Relaxed crystal structures

GeSe3 (P21/m), relaxed in optB86b-vdW:
{"group": "P2_1/m", "cell": {"a": 5.638, "b": 3.931, "c": 9.331, "beta": 107.73}, "sites": [["Ge", "2e", 0.2242, 0.25, 0.4127], ["Se", "2e", 0.6838, 0.25, 0.3896], ["Se", "2e", 0.7022, 0.25, 0.9377], ["Se", "2e", 1.0109, 0.25, 0.8338]]}

PbSe3 (P21/m), relaxed in optB86b-vdW:
{"group": "P2_1/m", "cell": {"a": 6.068, "b": 4.223, "c": 9.495, "beta": 106.56}, "sites": [["Pb", "2e", 0.2174, 0.25, 0.4148], ["Se", "2e", 0.6853, 0.25, 0.3673], ["Se", "2e", 0.7326, 0.25, 0.936], ["Se", "2e", 1.0383, 0.25, 0.8502]]}

SnTe3 (P21/m), relaxed in optB86b-vdW:
{"group": "P2_1/m", "cell": {"a": 6.242, "b": 4.396, "c": 10.133, "beta": 107.62}, "sites": [["Sn", "2e", 0.2123, 0.25, 0.4098], ["Te", "2e", 0.6789, 0.25, 0.3733], ["Te", "2e", 0.6822, 0.25, 0.934], ["Te", "2e", 1.0245, 0.25, 0.8274]]}

SnS3 (P21/m), relaxed in optB86b-vdW:
{"group": "P2_1/m", "cell": {"a": 5.478, "b": 3.949, "c": 9.424, "beta": 109.16}, "sites": [["Sn", "2e", 0.1537, 0.25, 0.3607], ["S", "2e", 0.7187, 0.25, 0.4448], ["S", "2e", 0.5366, 0.25, 0.8633], ["S", "2e", 1.2391, 0.25, 0.9278]]}

PbTe3 (P21/m), relaxed in optB86b-vdW:
{"group": "P2_1/m", "cell": {"a": 6.41, "b": 4.517, "c": 10.146, "beta": 106.96}, "sites": [["Pb", "2e", 0.217, 0.25, 0.4149], ["Te", "2e", 0.6817, 0.25, 0.3653], ["Te", "2e", 0.7009, 0.25, 0.9322], ["Te", "2e", 0.0422, 0.25, 0.8361]]}

SnTe3 (P21/m), relaxed in r2SCAN:
{"group": "P2_1/m", "cell": {"a": 6.353, "b": 4.453, "c": 10.472, "beta": 107.69}, "sites": [["Sn", "2e", 0.2174, 0.25, 0.4076], ["Te", "2e", 0.6887, 0.25, 0.3893], ["Te", "2e", 0.699, 0.25, 0.9423], ["Te", "2e", 0.0152, 0.25, 0.8314]]}
